Relaxed structures from a DFT study of interstitial Li at the quadruple Shockley stacking fault (4,4) on (0001) in SiC (P63mc); 4H polytype

They can include metastable forms, forms that only their symmetry keeps from distorting, and reference structures, such as a clean host or a free molecule. Many lattices were held, and may come from another functional. Learned potentials proposed many of the starting structures, and made any amorphous part.

A periodic cell with the fault and a point defect at one site (144 C, 1 Li and 144 Si atoms, charge +1), relaxed in r2SCAN:
289
Lattice="9.2277 -5.3276 0 0 10.6552 0 0 0 30.1986" pbc="T T T"
Si 4.614 -2.664 0.012
Si 7.69 -2.664 0.012
Si 0 0 0.012
Si 3.076 0 0.012
Si 6.152 0 0.012
Si 1.538 2.664 0.012
Si 4.614 2.664 0.012
Si 7.69 2.664 0.012
Si 0 5.328 0.012
Si 3.076 5.327 0.012
Si 6.152 5.328 0.012
Si 1.538 7.991 0.012
C 4.614 -2.664 1.904
C 7.69 -2.664 1.904
C 0 0 1.904
C 3.076 0 1.904
C 6.152 0 1.904
C 1.538 2.664 1.904
C 4.614 2.664 1.904
C 7.69 2.663 1.904
C 0 5.327 1.904
C 3.076 5.327 1.904
C 6.152 5.327 1.904
C 1.538 7.991 1.904
Si 6.152 -3.552 2.526
Si 1.538 -0.888 2.526
Si 4.614 -0.888 2.526
Si 7.69 -0.888 2.526
Si 0 1.776 2.526
Si 3.076 1.776 2.526
Si 6.152 1.776 2.526
Si 1.538 4.439 2.526
Si 4.614 4.439 2.526
Si 7.69 4.439 2.526
Si 0 7.103 2.526
Si 3.076 7.103 2.526
C 6.152 -3.552 4.414
C 1.538 -0.889 4.414
C 4.614 -0.889 4.414
C 7.69 -0.889 4.414
C 0 1.775 4.414
C 3.076 1.775 4.414
C 6.152 1.775 4.414
C 1.538 4.439 4.414
C 4.614 4.439 4.414
C 7.69 4.439 4.414
C 0 7.103 4.414
C 3.076 7.103 4.414
Si 7.69 -4.44 5.041
Si 3.076 -1.777 5.041
Si 6.152 -1.776 5.041
Si 1.538 0.887 5.041
Si 4.614 0.887 5.041
Si 7.69 0.887 5.041
Si 0 3.551 5.041
Si 3.076 3.551 5.041
Si 6.152 3.551 5.041
Si 1.538 6.215 5.041
Si 4.614 6.215 5.041
Si 0 8.879 5.041
C 7.691 -4.441 6.936
C 3.077 -1.777 6.937
C 6.152 -1.777 6.937
C 1.538 0.887 6.936
C 4.614 0.887 6.937
C 7.69 0.887 6.937
C 0.001 3.551 6.937
C 3.076 3.551 6.937
C 6.152 3.551 6.937
C 1.539 6.215 6.937
C 4.615 6.214 6.937
C 0.001 8.879 6.936
Si 6.153 -3.553 7.554
Si 1.539 -0.889 7.555
Si 4.615 -0.889 7.556
Si 7.69 -0.889 7.556
Si 0.001 1.775 7.555
Si 3.076 1.774 7.554
Si 6.152 1.775 7.556
Si 1.539 4.439 7.556
Si 4.614 4.439 7.556
Si 7.691 4.439 7.555
Si 0.001 7.103 7.554
Si 3.077 7.102 7.556
C 6.154 -3.554 9.446
C 1.539 -0.889 9.448
C 4.615 -0.889 9.448
C 7.691 -0.889 9.449
C 0.001 1.775 9.448
C 3.075 1.774 9.446
C 6.152 1.775 9.449
C 1.539 4.439 9.449
C 4.614 4.438 9.449
C 7.691 4.439 9.448
C 0.001 7.104 9.446
C 3.077 7.102 9.448
Si 4.617 -2.667 10.064
Si 7.691 -2.665 10.066
Si 0.001 -0.001 10.066
Si 3.076 -0.001 10.066
Si 6.153 -0.001 10.069
Si 1.539 2.662 10.066
Si 4.612 2.661 10.064
Si 7.691 2.663 10.066
Si 0.001 5.33 10.064
Si 3.077 5.326 10.069
Si 6.153 5.326 10.066
Si 1.539 7.99 10.066
C 4.622 -2.669 11.957
C 7.693 -2.665 11.963
C 0.001 -0.001 11.962
C 3.076 -0.003 11.963
C 6.153 -0.001 11.964
C 1.537 2.663 11.963
C 4.608 2.658 11.957
C 7.69 2.664 11.963
C 0.001 5.335 11.957
C 3.077 5.326 11.964
C 6.153 5.325 11.963
C 1.54 7.992 11.963
Si 7.692 -4.442 12.579
Si 3.088 -1.783 12.564
Si 6.155 -1.777 12.582
Si 1.538 0.886 12.578
Si 4.614 0.885 12.582
Si 7.689 0.889 12.582
Si 6.142 3.544 12.564
Si 0.001 3.563 12.564
Si 3.074 3.551 12.582
Si 1.54 6.216 12.582
Si 4.616 6.212 12.582
Si 0.001 8.88 12.579
C 7.698 -4.445 14.486
C 3.115 -1.799 14.457
C 6.161 -1.779 14.476
C 1.532 0.883 14.486
C 4.609 0.881 14.476
C 7.688 0.895 14.476
C 3.069 3.549 14.476
C 6.114 3.528 14.457
C 0.001 3.595 14.457
C 1.541 6.222 14.476
C 4.62 6.208 14.476
C 0.001 8.887 14.486
Si 6.151 -3.552 15.112
Si 1.615 -0.933 15.052
Si 4.631 -0.89 15.109
Si 7.684 -0.875 15.109
Si 3.079 1.776 15.112
Si 6.144 1.762 15.109
Si 0.001 1.863 15.052
Si 4.599 4.437 15.109
Si 7.614 4.394 15.052
Si 1.546 4.453 15.109
Si 0.001 7.1 15.112
Si 3.086 7.089 15.109
Li 0.001 -0.001 16.213
C 6.138 -3.544 17.005
C 1.542 -0.891 16.997
C 4.612 -0.886 17.001
C 7.689 -0.893 17.001
C 0.001 1.779 16.997
C 3.092 1.784 17.005
C 6.157 1.776 17.001
C 1.54 4.435 17.001
C 4.618 4.442 17.001
C 7.687 4.437 16.997
C 0.001 7.085 17.005
C 3.073 7.104 17.001
Si 3.082 -1.78 17.637
Si 6.148 -1.77 17.637
Si 4.623 0.888 17.637
Si 7.687 0.88 17.637
Si 6.147 3.548 17.637
Si 0.001 3.557 17.637
Si 3.082 3.558 17.637
Si 1.542 6.207 17.637
Si 4.606 6.216 17.637
Si 7.642 -4.412 17.672
Si 1.587 0.915 17.672
Si 0.001 8.823 17.672
C 7.687 -4.438 19.531
C 3.075 -1.776 19.517
C 6.152 -1.775 19.518
C 1.542 0.889 19.531
C 4.616 0.887 19.518
C 7.69 0.886 19.518
C 0.001 3.549 19.517
C 3.078 3.552 19.518
C 6.154 3.552 19.517
C 1.539 6.213 19.518
C 4.613 6.215 19.518
C 0.001 8.874 19.531
Si 4.615 -2.665 20.153
Si 7.689 -2.657 20.159
Si 0.001 -0.001 20.156
Si 3.084 -0.003 20.159
Si 6.153 -0.001 20.155
Si 1.541 2.67 20.159
Si 4.614 2.663 20.153
Si 7.685 2.658 20.159
Si 0.001 5.327 20.153
Si 3.077 5.327 20.155
Si 6.146 5.325 20.159
Si 1.544 7.986 20.159
C 4.614 -2.664 22.033
C 7.69 -2.663 22.035
C 0.001 -0.001 22.033
C 3.078 -0.001 22.035
C 6.153 -0.001 22.034
C 1.539 2.664 22.035
C 4.615 2.663 22.033
C 7.689 2.662 22.035
C 0.001 5.327 22.033
C 3.077 5.327 22.034
C 6.151 5.327 22.035
C 1.54 7.99 22.035
Si 6.152 -3.552 22.666
Si 1.539 -0.889 22.666
Si 4.616 -0.889 22.667
Si 7.691 -0.887 22.667
Si 0.001 1.776 22.666
Si 3.077 1.776 22.666
Si 6.152 1.775 22.667
Si 1.539 4.44 22.667
Si 4.613 4.438 22.667
Si 7.69 4.439 22.666
Si 0.001 7.102 22.666
Si 3.078 7.102 22.667
C 6.152 -3.552 24.546
C 1.538 -0.888 24.546
C 4.614 -0.889 24.547
C 7.69 -0.888 24.547
C 0 1.775 24.546
C 3.077 1.776 24.546
C 6.152 1.775 24.547
C 1.538 4.44 24.547
C 4.614 4.439 24.547
C 7.69 4.439 24.546
C 0 7.103 24.546
C 3.077 7.103 24.547
Si 7.69 -4.44 25.181
Si 3.076 -1.776 25.181
Si 6.152 -1.776 25.182
Si 1.538 0.888 25.181
Si 4.614 0.888 25.182
Si 7.69 0.888 25.182
Si 0 3.552 25.181
Si 3.076 3.551 25.182
Si 6.152 3.551 25.181
Si 1.538 6.215 25.182
Si 4.614 6.215 25.182
Si 0 8.879 25.181
C 7.69 -4.44 27.069
C 3.076 -1.776 27.069
C 6.152 -1.776 27.069
C 1.538 0.888 27.069
C 4.614 0.888 27.069
C 7.69 0.888 27.069
C 0 3.551 27.069
C 3.076 3.551 27.069
C 6.152 3.552 27.069
C 1.538 6.215 27.069
C 4.614 6.215 27.069
C 0 8.879 27.069
Si 6.152 -3.552 27.696
Si 1.538 -0.888 27.696
Si 4.614 -0.888 27.696
Si 7.69 -0.888 27.696
Si 0 1.776 27.696
Si 3.076 1.776 27.696
Si 6.152 1.776 27.696
Si 1.538 4.439 27.696
Si 4.614 4.439 27.696
Si 7.69 4.44 27.696
Si 0 7.103 27.696
Si 3.076 7.103 27.696
C 6.152 -3.552 29.579
C 1.538 -0.888 29.579
C 4.614 -0.888 29.579
C 7.69 -0.888 29.579
C 0 1.776 29.579
C 3.076 1.776 29.579
C 6.152 1.776 29.579
C 1.538 4.44 29.579
C 4.614 4.44 29.579
C 7.69 4.44 29.579
C 0 7.103 29.579
C 3.076 7.103 29.579

A periodic cell with the fault and a point defect at one site (144 C, 1 Li and 144 Si atoms, charge +1), relaxed in r2SCAN:
289
Lattice="9.2277 -5.3276 0 0 10.6552 0 0 0 30.1986" pbc="T T T"
Si 7.688 -2.662 0.012
Si 6.168 0 0.009
Si 9.221 0.015 0.009
Si 4.616 2.666 0.012
Si 7.682 2.652 0.009
Si 3.083 5.343 0.009
Si 6.137 5.327 0.009
Si 1.538 7.99 0.012
Si 4.623 7.979 0.009
Li 1.543 0.892 1.109
C 4.61 -2.662 1.901
C 7.675 -2.654 1.905
C 3.08 -0.001 1.897
C 6.15 0.004 1.901
C 1.539 2.669 1.897
C 4.63 2.674 1.906
C 7.695 2.666 1.901
C 0 5.325 1.901
C 3.078 5.325 1.901
C 6.156 5.332 1.901
C 9.226 5.327 1.897
C 1.539 7.975 1.905
Si 4.62 -0.89 2.537
Si 7.686 -0.88 2.537
Si 6.161 1.778 2.537
Si 9.225 1.769 2.537
Si 1.539 4.447 2.537
Si 4.62 4.448 2.537
Si 7.686 4.438 2.537
Si 3.08 7.097 2.537
Si 6.144 7.105 2.537
Si 9.181 -3.523 2.572
Si 3.125 1.805 2.573
Si 1.539 9.713 2.572
C 6.151 -3.551 4.418
C 9.224 -3.549 4.43
C 4.613 -0.886 4.417
C 7.689 -0.886 4.418
C 3.08 1.779 4.431
C 6.154 1.777 4.418
C 1.538 4.439 4.417
C 4.615 4.442 4.418
C 7.692 4.441 4.417
C 0 7.103 4.418
C 3.077 7.103 4.418
C 1.539 9.764 4.43
Si 3.082 -1.78 5.063
Si 6.152 -1.775 5.057
Si 9.227 -1.768 5.063
Si 1.538 0.889 5.06
Si 4.621 0.887 5.063
Si 7.69 0.889 5.059
Si 9.223 3.548 5.063
Si 3.078 3.56 5.063
Si 6.152 3.552 5.057
Si 1.538 6.217 5.057
Si 4.614 6.216 5.059
Si 7.683 6.214 5.063
C 7.689 -4.44 6.946
C 3.077 -1.776 6.946
C 6.152 -1.775 6.942
C 1.538 0.888 6.943
C 4.615 0.888 6.946
C 7.69 0.888 6.944
C 0 3.554 6.946
C 3.076 3.553 6.946
C 6.152 3.552 6.943
C 1.538 6.216 6.943
C 4.614 6.216 6.944
C -0.001 8.879 6.946
Si 6.151 -3.551 7.575
Si 1.538 -0.888 7.575
Si 4.615 -0.888 7.576
Si 7.689 -0.887 7.576
Si -0.001 1.777 7.575
Si 3.077 1.777 7.575
Si 6.153 1.777 7.576
Si 1.538 4.441 7.577
Si 4.615 4.441 7.576
Si 7.689 4.439 7.576
Si 0 7.103 7.575
Si 3.076 7.103 7.576
C 6.152 -3.552 9.455
C 1.538 -0.888 9.455
C 4.614 -0.888 9.456
C 7.69 -0.888 9.455
C 0 1.776 9.454
C 3.076 1.776 9.454
C 6.152 1.776 9.455
C 1.538 4.44 9.456
C 4.614 4.44 9.456
C 7.69 4.44 9.456
C 0 7.103 9.455
C 3.076 7.103 9.455
Si 4.614 -2.664 10.086
Si 7.69 -2.664 10.086
Si 0 0 10.086
Si 3.076 0 10.086
Si 6.152 0 10.086
Si 1.538 2.664 10.086
Si 4.614 2.664 10.086
Si 7.69 2.664 10.087
Si 0 5.328 10.086
Si 3.076 5.328 10.086
Si 6.152 5.328 10.086
Si 1.538 7.991 10.086
C 4.614 -2.664 11.969
C 7.69 -2.664 11.968
C 0 0 11.968
C 3.076 0 11.968
C 6.152 0 11.969
C 1.538 2.664 11.968
C 4.614 2.664 11.968
C 7.69 2.664 11.969
C 0 5.328 11.969
C 3.076 5.328 11.969
C 6.152 5.328 11.969
C 1.538 7.992 11.968
Si 7.69 -4.44 12.597
Si 3.076 -1.776 12.597
Si 6.152 -1.776 12.597
Si 1.538 0.888 12.597
Si 4.614 0.888 12.597
Si 7.69 0.888 12.597
Si 0 3.552 12.596
Si 3.076 3.552 12.597
Si 6.152 3.552 12.597
Si 1.538 6.216 12.597
Si 4.614 6.216 12.597
Si 0 8.88 12.597
C 7.69 -4.44 14.481
C 3.076 -1.776 14.48
C 6.152 -1.776 14.481
C 1.538 0.888 14.48
C 4.614 0.888 14.481
C 7.69 0.888 14.48
C 0 3.552 14.48
C 3.076 3.552 14.481
C 6.152 3.552 14.481
C 1.538 6.216 14.481
C 4.614 6.215 14.481
C 0 8.879 14.481
Si 6.152 -3.552 15.112
Si 1.538 -0.888 15.112
Si 4.614 -0.888 15.112
Si 7.69 -0.888 15.112
Si 0.001 1.776 15.112
Si 3.076 1.776 15.112
Si 6.152 1.776 15.111
Si 1.538 4.44 15.112
Si 4.614 4.44 15.112
Si 7.69 4.439 15.112
Si 0 7.103 15.112
Si 3.076 7.103 15.112
C 6.152 -3.552 17.003
C 1.538 -0.888 17.003
C 4.614 -0.888 17.003
C 7.69 -0.888 17.003
C 0 1.776 17.003
C 3.076 1.776 17.003
C 6.152 1.776 17.003
C 1.538 4.44 17.003
C 4.614 4.44 17.003
C 7.69 4.44 17.003
C 0 7.103 17.003
C 3.076 7.103 17.003
Si 7.69 -4.44 17.626
Si 3.076 -1.776 17.626
Si 6.152 -1.776 17.626
Si 1.538 0.888 17.626
Si 4.614 0.888 17.626
Si 7.69 0.888 17.626
Si 0 3.552 17.626
Si 3.076 3.552 17.626
Si 6.152 3.552 17.626
Si 1.538 6.216 17.626
Si 4.614 6.216 17.626
Si 0 8.879 17.626
C 7.69 -4.44 19.514
C 3.076 -1.776 19.514
C 6.152 -1.776 19.514
C 1.538 0.888 19.514
C 4.614 0.888 19.514
C 7.69 0.888 19.514
C 0 3.552 19.514
C 3.076 3.552 19.514
C 6.151 3.552 19.514
C 1.538 6.216 19.514
C 4.614 6.215 19.514
C 0 8.879 19.514
Si 4.614 -2.664 20.137
Si 7.69 -2.664 20.137
Si 0 0 20.137
Si 3.076 0 20.137
Si 6.152 0 20.137
Si 1.538 2.664 20.137
Si 4.614 2.664 20.137
Si 7.689 2.664 20.137
Si 0 5.328 20.137
Si 3.076 5.328 20.137
Si 6.152 5.327 20.137
Si 1.538 7.991 20.137
C 4.614 -2.664 22.028
C 7.689 -2.664 22.028
C 0 0 22.028
C 3.076 0 22.028
C 6.152 0 22.027
C 1.538 2.664 22.028
C 4.613 2.664 22.028
C 7.689 2.664 22.028
C 0 5.328 22.027
C 3.075 5.328 22.027
C 6.152 5.327 22.028
C 1.537 7.992 22.028
Si 6.151 -3.552 22.647
Si 1.538 -0.888 22.648
Si 4.614 -0.888 22.648
Si 7.69 -0.888 22.647
Si 0 1.776 22.648
Si 3.076 1.776 22.648
Si 6.152 1.775 22.647
Si 1.538 4.44 22.648
Si 4.613 4.44 22.647
Si 7.689 4.439 22.648
Si -0.001 7.104 22.647
Si 3.076 7.104 22.647
C 1.538 -0.888 24.541
C 4.615 -0.888 24.541
C 7.691 -0.887 24.539
C 0 1.776 24.541
C 3.075 1.776 24.541
C 6.151 1.775 24.539
C 9.226 1.777 24.539
C 1.538 4.441 24.541
C 4.612 4.44 24.539
C 7.689 4.439 24.541
C 3.077 7.104 24.539
C 6.152 7.102 24.539
Si 7.69 -4.439 25.163
Si 3.076 -1.776 25.163
Si 6.155 -1.778 25.16
Si 1.538 0.888 25.163
Si 4.614 0.888 25.163
Si 7.689 0.888 25.164
Si 0 3.552 25.163
Si 3.076 3.552 25.163
Si 6.149 3.55 25.161
Si 1.538 6.219 25.16
Si 4.614 6.216 25.164
Si 0 8.879 25.163
C 3.077 -1.774 27.064
C 6.159 -1.78 27.057
C 1.538 0.888 27.064
C 4.613 0.886 27.064
C 7.69 0.888 27.064
C 6.144 3.548 27.057
C 0.002 3.553 27.064
C 3.074 3.553 27.064
C 9.226 3.553 27.064
C 1.538 6.225 27.057
C 4.614 6.216 27.064
C 7.69 6.214 27.064
Si 1.538 -0.886 27.677
Si 4.625 -0.894 27.662
Si 7.692 -0.888 27.681
Si 0.001 1.776 27.677
Si 3.075 1.776 27.677
Si 6.151 1.774 27.681
Si 9.226 1.778 27.681
Si 4.612 4.44 27.681
Si 7.679 4.434 27.663
Si 1.538 4.453 27.662
Si 3.077 7.106 27.681
Si 6.153 7.102 27.681
C 1.539 -0.879 29.584
C 4.653 -0.91 29.554
C 7.698 -0.889 29.574
C 0.008 1.773 29.584
C 3.069 1.773 29.584
C 6.147 1.771 29.574
C 9.226 1.784 29.574
C 4.607 4.439 29.575
C 7.652 4.418 29.555
C 1.538 4.486 29.554
C 3.079 7.112 29.574
C 6.158 7.098 29.574
Si 3.154 -0.044 30.15
Si 1.538 2.754 30.15
Si 9.152 5.285 30.151

A periodic cell with the fault and a point defect at one site (144 C, 1 Li and 144 Si atoms, charge +1), relaxed in r2SCAN:
289
Lattice="9.2277 -5.3276 0 0 10.6552 0 0 0 30.1986" pbc="T T T"
Si 4.615 -2.663 0.016
Si 7.691 -2.663 0.016
Si 0.001 0.001 0.016
Si 3.077 0.001 0.016
Si 6.153 0.001 0.016
Si 1.539 2.665 0.016
Si 4.615 2.665 0.016
Si 7.69 2.665 0.016
Si 0.001 5.329 0.016
Si 3.077 5.329 0.016
Si 6.153 5.329 0.016
Si 1.539 7.992 0.016
C 4.615 -2.663 1.905
C 7.69 -2.663 1.905
C 0.001 0.001 1.905
C 3.076 0.001 1.905
C 6.152 0.001 1.905
C 1.539 2.665 1.905
C 4.614 2.665 1.905
C 7.69 2.665 1.905
C 0.001 5.328 1.905
C 3.077 5.329 1.905
C 6.152 5.328 1.905
C 1.539 7.992 1.905
Si 6.152 -3.551 2.53
Si 1.539 -0.887 2.53
Si 4.614 -0.887 2.53
Si 7.69 -0.887 2.53
Si 0.001 1.777 2.529
Si 3.077 1.777 2.53
Si 6.152 1.777 2.53
Si 1.539 4.441 2.529
Si 4.614 4.44 2.53
Si 7.69 4.44 2.53
Si 0.001 7.104 2.53
Si 3.077 7.104 2.53
C 6.152 -3.552 4.415
C 1.539 -0.888 4.415
C 4.614 -0.888 4.415
C 7.69 -0.888 4.415
C 0.001 1.776 4.414
C 3.076 1.776 4.415
C 6.152 1.776 4.415
C 1.538 4.44 4.414
C 4.615 4.44 4.415
C 7.69 4.44 4.415
C 0.001 7.104 4.415
C 3.076 7.104 4.415
Si 7.691 -4.44 5.044
Si 3.076 -1.776 5.044
Si 6.152 -1.776 5.044
Si 1.538 0.888 5.044
Si 4.614 0.888 5.044
Si 7.69 0.888 5.044
Si 0.001 3.552 5.044
Si 3.076 3.552 5.044
Si 6.152 3.552 5.044
Si 1.539 6.216 5.044
Si 4.614 6.216 5.044
Si 0.001 8.88 5.044
C 7.69 -4.441 6.937
C 3.076 -1.777 6.937
C 6.152 -1.777 6.937
C 1.538 0.887 6.937
C 4.614 0.887 6.937
C 7.69 0.887 6.937
C 0 3.551 6.937
C 3.076 3.551 6.937
C 6.152 3.551 6.937
C 1.538 6.214 6.937
C 4.614 6.214 6.937
C 0.001 8.879 6.937
Si 6.152 -3.553 7.557
Si 1.538 -0.889 7.558
Si 4.614 -0.889 7.558
Si 7.69 -0.889 7.558
Si 0.001 1.775 7.558
Si 3.076 1.775 7.558
Si 6.152 1.775 7.558
Si 1.538 4.439 7.558
Si 4.614 4.439 7.558
Si 7.69 4.439 7.558
Si 0 7.103 7.557
Si 3.076 7.102 7.558
C 1.539 -0.889 9.448
C 4.614 -0.89 9.448
C 7.69 -0.89 9.448
C 0.001 1.774 9.448
C 3.076 1.774 9.448
C 6.152 1.774 9.448
C 1.539 4.438 9.448
C 4.614 4.438 9.448
C 7.69 4.438 9.448
C 0 7.102 9.447
C 3.076 7.102 9.448
C 6.152 7.102 9.447
Si 7.69 -2.666 10.068
Si 3.077 -0.002 10.069
Si 6.152 -0.002 10.069
Si 1.539 2.662 10.069
Si 4.614 2.662 10.069
Si 7.69 2.662 10.068
Si 0.001 5.326 10.068
Si 3.076 5.326 10.069
Si 6.152 5.326 10.068
Si 1.538 7.99 10.068
Si 4.614 7.989 10.068
Si 0.001 10.653 10.069
C 7.691 -2.667 11.96
C 3.076 -0.002 11.963
C 6.152 -0.002 11.962
C 1.539 2.661 11.963
C 4.614 2.661 11.963
C 7.69 2.661 11.96
C 0.001 5.325 11.96
C 3.076 5.325 11.962
C 6.152 5.325 11.96
C 1.538 7.989 11.96
C 4.615 7.989 11.96
C 0 10.653 11.962
Si 6.153 -1.779 12.578
Si 1.538 0.885 12.58
Si 4.615 0.885 12.58
Si 7.691 0.885 12.578
Si 0 3.55 12.578
Si 3.077 3.55 12.58
Si 6.153 3.55 12.578
Si 1.538 6.214 12.579
Si 4.615 6.214 12.578
Si 7.689 6.213 12.578
Si -0.001 8.876 12.579
Si 3.076 8.876 12.578
C 6.154 -1.78 14.471
C 9.226 -1.777 14.471
C 1.537 0.885 14.478
C 4.616 0.884 14.478
C 7.693 0.884 14.472
C 9.226 3.548 14.472
C 3.076 3.55 14.478
C 6.154 3.55 14.472
C 1.538 6.215 14.472
C 4.615 6.215 14.472
C 7.688 6.212 14.472
C 3.076 8.874 14.472
Si 9.221 -3.552 15.089
Si 4.616 -0.898 15.089
Si 7.689 -0.89 15.098
Si 3.077 1.773 15.089
Si 6.16 1.775 15.089
Si 1.533 4.442 15.089
Si 4.62 4.442 15.089
Si 7.691 4.438 15.099
Si 0.001 7.101 15.098
Si 3.076 7.1 15.099
Si 6.152 7.101 15.098
Si 1.537 9.757 15.089
C 9.211 -3.55 16.989
C 4.62 -0.907 16.989
C 7.69 -0.891 16.999
C 3.077 1.774 16.994
C 6.17 1.777 16.989
C 7.69 4.437 16.999
C 1.526 4.45 16.989
C 4.627 4.451 16.989
C 0.001 7.101 16.997
C 3.076 7.102 16.999
C 6.152 7.101 16.997
C 1.533 9.748 16.989
Si 6.16 -1.786 17.624
Si 9.224 -1.776 17.622
Si 1.48 0.852 17.572
Si 4.674 0.851 17.571
Si 7.701 0.883 17.623
Si 9.221 3.542 17.624
Si 3.076 3.618 17.571
Si 6.156 3.552 17.622
Si 1.535 6.223 17.624
Si 4.618 6.224 17.624
Si 7.68 6.211 17.624
Si 3.076 8.872 17.622
Li 3.08 1.775 18.884
C 7.694 -4.437 19.512
C 6.147 -1.777 19.512
C 9.211 -1.767 19.513
C 1.535 0.884 19.514
C 4.62 0.884 19.514
C 7.688 0.891 19.512
C 3.077 3.556 19.514
C 6.171 3.561 19.513
C 1.537 6.209 19.512
C 4.617 6.209 19.512
C 0.006 8.878 19.513
C 3.076 8.858 19.513
Si 7.68 -2.664 20.149
Si 9.223 0.007 20.149
Si 7.701 2.663 20.149
Si 3.077 5.335 20.15
Si 6.159 5.335 20.149
Si 9.221 5.322 20.15
Si 1.534 7.98 20.149
Si 4.619 7.981 20.149
Si 3.077 -0.07 20.195
Si 6.161 -0.006 20.15
Si 1.479 2.697 20.194
Si 4.675 2.697 20.195
C 7.689 -2.664 22.032
C 0.002 0 22.031
C 3.077 -0.008 22.05
C 6.151 0 22.031
C 1.533 2.667 22.05
C 4.621 2.667 22.05
C 7.692 2.664 22.032
C -0.001 5.328 22.032
C 3.077 5.325 22.031
C 6.154 5.328 22.031
C 1.538 7.989 22.032
C 4.615 7.989 22.032
Si 6.152 -3.553 22.667
Si 9.22 -3.555 22.674
Si 4.621 -0.895 22.674
Si 7.691 -0.889 22.666
Si 3.077 1.775 22.671
Si 6.161 1.773 22.674
Si 1.537 4.448 22.674
Si 4.617 4.448 22.674
Si 7.69 4.439 22.666
Si 0.001 7.103 22.667
Si 3.077 7.103 22.666
Si 1.532 9.76 22.674
C 6.153 -3.552 24.547
C 9.227 -3.552 24.549
C 4.616 -0.889 24.549
C 7.69 -0.888 24.545
C 3.076 1.776 24.546
C 6.154 1.775 24.549
C 1.538 4.442 24.549
C 4.615 4.442 24.549
C 7.69 4.44 24.546
C 0.001 7.104 24.547
C 3.077 7.104 24.546
C 1.537 9.766 24.549
Si 3.077 -1.777 25.185
Si 6.154 -1.776 25.186
Si 1.537 0.887 25.185
Si 4.616 0.887 25.185
Si 7.692 0.887 25.186
Si 0 3.552 25.185
Si 3.077 3.554 25.185
Si 6.153 3.552 25.185
Si 1.539 6.218 25.186
Si 4.615 6.218 25.186
Si 7.689 6.215 25.186
Si -0.001 8.879 25.186
C 7.69 -4.439 27.071
C 3.077 -1.775 27.07
C 6.153 -1.776 27.071
C 1.539 0.889 27.07
C 4.615 0.889 27.07
C 7.691 0.888 27.071
C 0.001 3.552 27.07
C 3.077 3.552 27.07
C 6.153 3.553 27.07
C 1.539 6.217 27.071
C 4.614 6.217 27.071
C 0 8.88 27.071
Si 6.153 -3.551 27.7
Si 1.539 -0.888 27.699
Si 4.615 -0.888 27.699
Si 7.691 -0.887 27.7
Si 0.001 1.777 27.699
Si 3.077 1.776 27.699
Si 6.153 1.777 27.699
Si 1.539 4.44 27.699
Si 4.615 4.441 27.699
Si 7.69 4.44 27.7
Si 0.001 7.104 27.7
Si 3.077 7.104 27.7
C 6.153 -3.551 29.581
C 1.539 -0.887 29.58
C 4.615 -0.887 29.58
C 7.691 -0.887 29.581
C 0.001 1.777 29.58
C 3.077 1.777 29.58
C 6.152 1.777 29.58
C 1.539 4.441 29.58
C 4.615 4.441 29.58
C 7.691 4.441 29.581
C 0.001 7.104 29.581
C 3.077 7.105 29.581
